Relaxed structures from a DFT study of an O vacancy near the interface of amorphous Al2O3 on amorphous In3GaZn2O8

They can include metastable forms and reference structures, such as a clean host or a free molecule. Learned potentials proposed many of the starting structures, and made any amorphous part.

A periodic cell (Al104Ga20In60O315Zn40, charge +2), relaxed in HSE06:
539
Lattice="11 11 0 -11 11 0 0 0 26.1985" pbc="T T T"
O -3.42 9.499 0.238
O 0.337 10.024 0.219
O 0.351 21.088 0.188
O -5.577 7.19 0.341
O 7.551 9.494 0.278
In -2.75 3.533 0.385
O 5.417 7.186 0.412
In -2.835 14.619 0.49
In 2.564 3.758 0.658
Zn -7.355 11.344 0.703
In 2.601 14.736 0.714
Zn 3.648 11.332 0.798
Zn 6.934 11.265 0.791
O -1.827 5.207 0.999
Ga -5.28 5.343 0.969
Zn -3.633 11.332 1.009
Ga -5.301 16.364 1.027
In 3.411 7.47 1.138
O 1.273 7.687 1.139
In -1.593 9.03 1.072
O -4.976 14.245 1.124
O 6.058 14.273 1.105
O -1.753 16.206 1.071
In 3.435 18.491 1.084
O 1.31 18.744 1.11
In -1.595 20.129 1.096
O 3.846 5.237 1.423
In 0.072 5.974 1.432
O 3.871 16.248 1.404
In 0.113 17.038 1.459
Zn 0.077 2.365 1.596
Zn 0.015 13.408 1.649
O -1.794 2.269 1.686
O -7.708 9.697 1.716
O -1.876 13.24 1.689
O 3.264 9.662 1.765
Zn -9.648 9.767 1.947
O -7.695 13.031 1.877
O 3.326 13.037 1.934
Zn 1.329 9.718 1.964
O 1.028 3.963 2.261
O 1.033 14.949 2.286
O -1.534 7.465 2.411
O -5.04 11.168 2.361
O 5.864 11.174 2.411
O -1.5 18.52 2.398
O -2.142 10.542 2.48
O 8.881 10.523 2.592
O -10.113 11.787 2.587
O 0.864 11.792 2.568
Zn -2.569 5.722 2.731
O -4.508 5.783 2.668
In -5.626 13.116 2.742
In 5.408 13.177 2.743
O -4.472 16.767 2.687
Zn -2.529 16.79 2.771
O -7.095 7.289 3.121
O 3.919 7.259 3.166
Zn 4.124 5.165 3.43
Zn 4.171 16.203 3.413
Zn -2.095 2.704 3.528
Ga -0.69 11.078 3.496
Ga 10.343 11.081 3.546
Ga -8.62 12.549 3.471
Ga 2.354 12.537 3.485
O 0.578 6.485 3.613
In -6.76 9.438 3.579
O 0.222 9.436 3.627
In 4.233 9.436 3.619
Zn -2.126 13.725 3.553
O 0.585 17.501 3.606
O 0.278 20.443 3.639
O 7.187 12.973 3.946
O -1.567 4.504 4.009
O -3.832 12.969 3.954
O -1.559 15.503 4.022
Ga -0.793 7.711 4.12
O -6.237 14.5 4.124
O 4.782 14.533 4.145
Ga -0.78 18.747 4.118
O -4.872 8.949 4.165
O 6.132 8.952 4.17
In -3.771 10.722 4.181
In 7.256 10.719 4.152
In 0.653 4.416 4.31
Zn 2.316 7.08 4.327
O 3.496 11.327 4.31
O -7.414 11.368 4.256
In 0.66 15.43 4.323
Zn 2.33 18.094 4.308
O -0.943 1.493 4.629
In -4.56 6.932 4.591
In 6.42 6.931 4.593
O -0.97 12.48 4.59
O 2.675 5.247 4.836
O 2.691 16.261 4.817
O 1.783 2.572 4.884
O 1.777 13.581 4.888
O -2.462 7.155 4.993
O -2.46 18.148 4.968
O -8.059 8.703 5.225
O 2.917 8.688 5.241
Zn 1.165 9.491 5.39
Zn 1.184 20.484 5.411
O -2.177 10.184 5.551
O 8.83 10.183 5.583
In -4.711 13.908 5.604
In 6.314 13.895 5.611
O -4.137 5.014 5.656
O -4.154 16.021 5.66
O -0.168 8.095 5.892
O -0.168 19.101 5.894
O -4.658 11.508 6.003
O 6.351 11.504 5.992
In -2.036 4.969 6.059
Zn -6.675 11.526 6.051
Zn 4.33 11.526 6.051
In -2.043 15.977 6.061
In 3.102 14.909 6.25
In 3.069 3.916 6.286
O 0.12 4.857 6.277
O -5.844 6.945 6.25
O 5.148 6.956 6.265
O 0.116 15.873 6.282
Zn 1.148 1.597 6.53
In -1.851 12.059 6.474
In 9.145 12.055 6.495
Zn 1.168 12.589 6.529
O -6.505 13.421 6.595
O 4.515 13.415 6.593
O -2.904 13.96 6.733
O -2.893 2.959 6.754
In -2.117 8.413 6.833
In -2.122 19.415 6.837
O -9.844 10.663 6.884
O 1.13 10.657 6.875
Zn 0.364 6.573 7.078
In -7.112 8.259 7.125
In 3.876 8.265 7.14
Zn 0.364 17.584 7.081
Zn -5.142 5.476 7.298
Zn -5.157 16.483 7.306
O -0.414 2.053 7.497
O -0.411 13.075 7.455
O -1.655 6.408 7.63
O -6.685 10.289 7.593
O 4.314 10.299 7.603
O -1.669 17.416 7.628
O 2.11 2.81 7.782
O 2.126 13.814 7.755
O 1.772 7.761 7.871
O 1.782 18.769 7.861
O -3.825 8.739 7.954
O 7.171 8.743 7.965
In -4.563 10.755 8.008
In 6.438 10.757 8.007
O 4.148 4.72 8.08
O 4.164 15.72 8.066
Ga 0.92 9.467 8.232
Ga 0.926 20.474 8.24
O -2.637 11.555 8.383
O 8.36 11.558 8.41
In -6.999 13.512 8.703
In 4.004 13.522 8.697
O -0.831 9.134 8.792
In -3.235 13.775 8.837
O -0.824 20.132 8.79
O -4.182 4.823 8.903
O -5.05 12.708 8.925
O 5.956 12.712 8.926
In 7.778 13.778 8.861
O -4.197 15.82 8.902
In 0.35 2.991 9.135
In 0.348 13.996 9.105
Zn -2.366 5.588 9.246
O -6.619 8.014 9.21
O 4.367 8.028 9.221
Zn -2.383 16.59 9.245
O -1.574 3.838 9.737
O -1.587 14.832 9.7
Zn 2.244 7.514 9.83
O -9.171 9.63 9.848
O 1.824 9.638 9.836
Zn 2.245 18.509 9.819
In -4.45 8.126 9.854
In 6.543 8.134 9.866
In -7.035 10.075 9.862
In 3.959 10.093 9.871
In 4.78 5.212 10.047
O -7.712 12.027 9.97
O 3.276 12.053 9.986
In 4.788 16.21 10.036
O -4.919 10.153 10.174
O 6.075 10.162 10.184
In -1.752 11.081 10.187
In 9.255 11.087 10.208
O -0.13 12.288 10.311
Ga -0.877 19.053 10.347
O -0.118 1.287 10.351
O 1.766 3.771 10.418
O -2.517 7.193 10.401
Ga -0.873 8.06 10.351
O 1.783 14.76 10.376
O -2.523 18.189 10.407
O 0.494 6.914 10.642
O 0.496 17.906 10.623
Zn -9.457 11.433 10.676
Zn 1.519 11.428 10.665
O -6.423 14.257 10.705
O 4.587 14.261 10.701
Zn -5.064 12.663 10.933
O -3.049 12.671 10.878
Zn 5.945 12.658 10.927
O 7.966 12.688 10.908
O 3.183 17.317 11.04
O 3.175 6.322 11.054
O -5.011 6.496 11.129
O 5.974 6.505 11.129
O -1.176 9.52 11.529
O -1.175 20.511 11.529
Ga -8.049 13.833 11.585
Ga 2.948 13.797 11.552
In 1.385 16.324 11.832
In -1.785 2.964 11.923
In 1.377 5.34 11.868
In -1.817 13.966 11.875
O -7.278 9.512 12.021
O 3.712 9.523 12.018
Zn -3.151 6.415 12.151
Zn -3.173 17.404 12.163
In -6.533 7.458 12.29
In 4.452 7.469 12.305
O 2.069 12.337 12.306
O -8.894 12.35 12.312
O -0.185 14.986 12.406
O -0.178 4 12.501
O -3.087 15.529 12.623
O -3.036 4.562 12.671
O -4.787 8.524 12.724
O 6.209 8.512 12.736
O -5.645 12.204 12.699
O 5.327 12.191 12.672
Zn -5.473 10.317 12.772
Zn 5.531 10.306 12.761
O 2.866 15.123 12.826
O 2.901 4.161 12.851
O -0.951 1.418 13.349
Ga -1.074 8.976 13.316
O -1.006 12.407 13.328
Ga -1.086 19.962 13.316
O -2.299 7.586 13.501
O -2.317 18.583 13.51
Ga 0.873 1.439 13.632
Ga 0.815 12.446 13.606
In -8.533 9.412 13.673
In 2.474 9.474 13.688
O 0.627 8.41 13.763
O 0.614 19.379 13.77
O 0.89 5.689 14.009
O 3.403 7.55 14.035
O 0.846 16.676 13.981
O 3.403 18.497 14.012
Al -0.08 15.223 14.127
Al 0.019 4.206 14.225
Ga -5.108 13.02 14.224
Ga 5.879 12.967 14.208
O 5.591 14.823 14.231
Al -3.636 4.166 14.26
O -5.332 14.858 14.28
Al -3.488 15.199 14.311
Zn 3.842 4.469 14.401
Zn 3.749 15.408 14.412
O -3.31 13.397 14.521
O 7.685 13.406 14.454
In -3.864 8.502 14.579
In 7.123 8.51 14.604
O -9.618 10.939 14.576
O 1.356 10.984 14.595
O -4.6 10.456 14.674
O 6.379 10.475 14.655
O 0.913 13.904 14.731
O 1.028 2.875 14.765
O 9.44 9.93 14.842
O -1.585 9.932 14.854
Al 0.769 7.099 14.961
O -1.58 15.491 15.014
Al 0.726 18.066 14.962
In -1.89 12.054 15.243
In 9.167 12.093 15.237
O -1.375 4.406 15.304
O -3.687 5.592 15.378
O -3.733 16.679 15.389
O -7.922 9.341 15.757
O 3.063 9.403 15.76
O 4.058 5.775 15.927
O -0.782 7.239 15.859
Al -7.374 7.582 15.854
O -5.374 7.615 15.914
Al 3.637 7.645 15.881
O 5.225 12.534 15.929
O 4.036 16.733 15.932
O -0.811 18.224 15.889
Al -2.006 5.947 15.999
O 5.628 7.671 15.964
O -5.756 12.534 15.953
Al -2.04 16.93 15.974
O 1.933 6.887 16.233
O 1.911 17.843 16.218
O 3.05 3.53 16.317
Al -1.226 8.933 16.315
Al -9.169 10.496 16.275
Al 1.81 10.546 16.304
Al -4.85 11.028 16.286
Al 6.171 11.057 16.282
O 2.997 14.516 16.29
Al -1.231 19.945 16.312
Al -5.243 5.777 16.378
Al 5.768 5.85 16.423
Al 1.305 2.631 16.533
Al 1.183 13.658 16.475
O -2.919 8.402 16.591
O 8.074 8.473 16.633
O -0.527 2.039 16.704
Al 2.426 5.22 16.748
O -0.656 13.068 16.681
O 7.846 11.402 16.777
Al 2.382 16.185 16.765
O -3.226 11.373 16.912
O -8.88 12.109 16.892
O 1.989 12.177 16.928
O 0.284 9.701 16.957
Al 4.52 13.824 16.96
Al -6.443 13.851 16.96
O 0.308 20.682 16.963
O 0.748 4.323 17.075
O 0.669 15.294 17.113
Al -1.166 3.632 17.245
O 5.736 15.11 17.204
O -5.277 15.171 17.253
Al -4.473 8.185 17.431
O -5.462 9.81 17.401
O 5.505 9.859 17.366
Al 6.518 8.291 17.488
Al -1.3 14.506 17.467
O -2.149 16.093 17.545
O -2.076 5.203 17.609
O 8.098 13.89 17.72
O -4.389 6.316 17.925
O -7.119 7.716 17.905
O 3.875 7.787 17.888
O -3.042 13.827 17.928
O -4.387 17.388 18.01
Al -3.709 4.42 18.057
O -8.395 10.23 18.249
O 2.55 10.297 18.216
Al -3.769 15.44 18.158
Al -6.894 9.387 18.321
Al 4.074 9.467 18.312
Al 7.922 12.262 18.314
O 2.612 5.349 18.505
Al -3.165 12.181 18.476
O -6.785 13.032 18.481
O 4.168 13.019 18.467
O 2.559 16.311 18.525
Al 0.854 9.605 18.695
Al -8.462 12.084 18.723
Al 0.864 20.589 18.705
O 1.494 2.571 18.804
Al 2.512 12.167 18.754
O 1.397 13.58 18.933
Al 1.144 4.38 19.049
O -0.763 3.504 19.098
Al 2.813 7.001 19.056
O 6.468 11.686 19.146
Al 1.082 15.376 19.087
Al 2.791 17.955 19.068
O 1.392 8.011 19.245
O -4.15 8.408 19.16
O 6.802 8.581 19.23
O -0.859 14.472 19.228
O 1.363 18.965 19.224
O -0.825 9.063 19.275
O 9.337 11.883 19.322
O -0.821 20.092 19.308
O -1.718 11.886 19.431
O -0.004 16.742 19.442
Al -0.11 1.872 19.45
O 0.091 5.759 19.458
O -10.172 11.241 19.529
O -4.6 11.529 19.485
Al -3.761 6.71 19.635
O 0.709 11.196 19.602
Al -0.151 12.857 19.606
Al -3.827 17.895 19.699
O -3.486 4.694 19.825
Al -1.525 5.021 19.87
Al -0.318 7.425 19.912
O -3.532 15.632 19.927
Al -0.357 18.421 19.898
O -2.061 6.777 20.006
O 4.506 9.594 20.032
Al -5.978 12.586 19.964
Al 5.041 12.555 19.979
Al -1.602 16.029 19.971
O -2.118 17.791 20.006
O -6.436 9.477 20.077
Al -4.618 9.73 20.183
Al 6.287 10.027 20.247
Al 9.41 10.36 20.226
Al -1.487 10.332 20.256
O -7.49 11.784 20.508
O 3.287 11.955 20.461
O 3.545 6.786 20.665
O 3.505 17.766 20.697
O 1.856 4.296 20.887
O -4.989 6.336 20.88
O 6.031 6.373 20.952
O -3.044 10.089 20.955
O 7.9 10.212 21.016
O 5.877 13.866 20.973
O 1.753 15.364 20.98
O -5.052 13.662 21.106
O 0.405 1.943 21.218
O 0.371 12.907 21.349
Al -4.797 15.63 21.34
Al 6.237 15.598 21.264
O -9.142 9.77 21.436
Al 3.751 10.477 21.449
Al -10.154 11.233 21.439
O 5.564 11.422 21.391
O 2.016 9.85 21.548
Al -7.418 10.166 21.455
Al 0.908 11.202 21.477
O -1.159 4.637 21.584
Al 2.925 5.474 21.636
O 0.107 7.456 21.639
O -1.154 15.68 21.649
O 0.076 18.421 21.628
Al -6.068 7.485 21.718
O 10.299 10.481 21.725
Al 2.901 16.478 21.725
Al 4.916 7.508 21.788
O -0.654 10.444 21.783
O -4.885 8.855 21.899
O 6.098 8.831 21.984
Al 1.32 3.118 22.068
Al 1.302 14.113 22.132
O 4.39 4.57 22.198
Al 6.502 12.712 22.287
O 4.292 15.568 22.328
Al 1.657 8.181 22.391
Al 1.575 19.175 22.376
Al 0.07 5.781 22.486
O -7.458 8.52 22.545
Al -4.265 12.919 22.535
Al 0.097 16.784 22.51
O 3.526 8.388 22.638
Al -3.466 9.636 22.578
Al 7.495 9.631 22.618
O 8.148 13.347 22.686
O -3.822 4.867 22.806
O 1.858 6.301 22.773
O 1.858 17.381 22.842
O -2.635 13.428 22.855
O -3.804 15.856 22.876
Al -2.159 4.164 22.976
O -8.26 13.474 22.994
O -6.959 11.026 23.068
O 2.66 13.396 23.062
Al -2.091 15.294 23.094
O -4.189 11.202 23.197
O 0.593 4.064 23.322
O 3.956 10.943 23.277
O -9.973 11.451 23.329
O 8.906 8.936 23.445
O 0.591 15.092 23.388
Al -0.64 21.023 23.4
O -5.917 6.793 23.502
O -2.103 9.003 23.508
Al -0.573 10.057 23.48
O 0.96 11.378 23.491
Al 4.078 14.325 23.533
Al -6.882 14.427 23.522
O 5.093 6.728 23.61
O 7.035 11.13 23.552
O -1.279 5.918 23.69
O 5.532 13.326 23.689
O -5.374 13.53 23.744
O -1.259 16.943 23.736
Al -8.336 11.875 23.759
O 0.668 19.856 23.843
O 0.677 8.795 23.871
Al 2.602 11.815 23.885
Al -4.535 5.851 24.105
Al -6.91 8.104 24.182
Al 8.54 12.546 24.235
Al -4.502 16.856 24.184
Al 4.09 8.063 24.253
Al -5.628 10.931 24.255
Al 5.396 10.923 24.315
Al -1.82 7.417 24.369
Al -1.817 18.441 24.407
O 9.844 11.362 24.53
Al -2.185 12.785 24.458
O -1.652 3.378 24.608
O -5.625 9.234 24.747
O -1.167 11.377 24.662
O -3.534 7.174 24.77
O 5.344 9.215 24.838
O -1.602 14.518 24.772
O -3.51 18.181 24.837
Al 0.087 3.8 24.96
Al 0.154 14.863 25.057
Al 0.566 0.581 25.297
O 3.966 14.371 25.314
O -7.026 14.459 25.296
O 2.777 19.08 25.303
O -4.601 4.704 25.45
O 2.767 8.016 25.368
O -8.615 11.515 25.423
Al 0.558 11.571 25.425
Al 0.957 8.371 25.62
O 2.36 11.562 25.573
O -3.504 12.831 25.642
O 7.449 12.838 25.619
Al -5.343 13.618 25.607
Al 5.671 13.632 25.572
O -4.517 15.741 25.554
Al 0.961 19.444 25.609
O -5.875 11.862 25.716
O 0.518 2.288 25.833
O -0.804 7.748 25.762
Al -4.481 8.317 25.77
Al 6.502 8.297 25.816
O 5.192 11.811 25.848
O -0.795 18.822 25.774
O 0.481 13.31 25.892
O 0.981 4.921 25.977
O 1.071 15.972 26.034
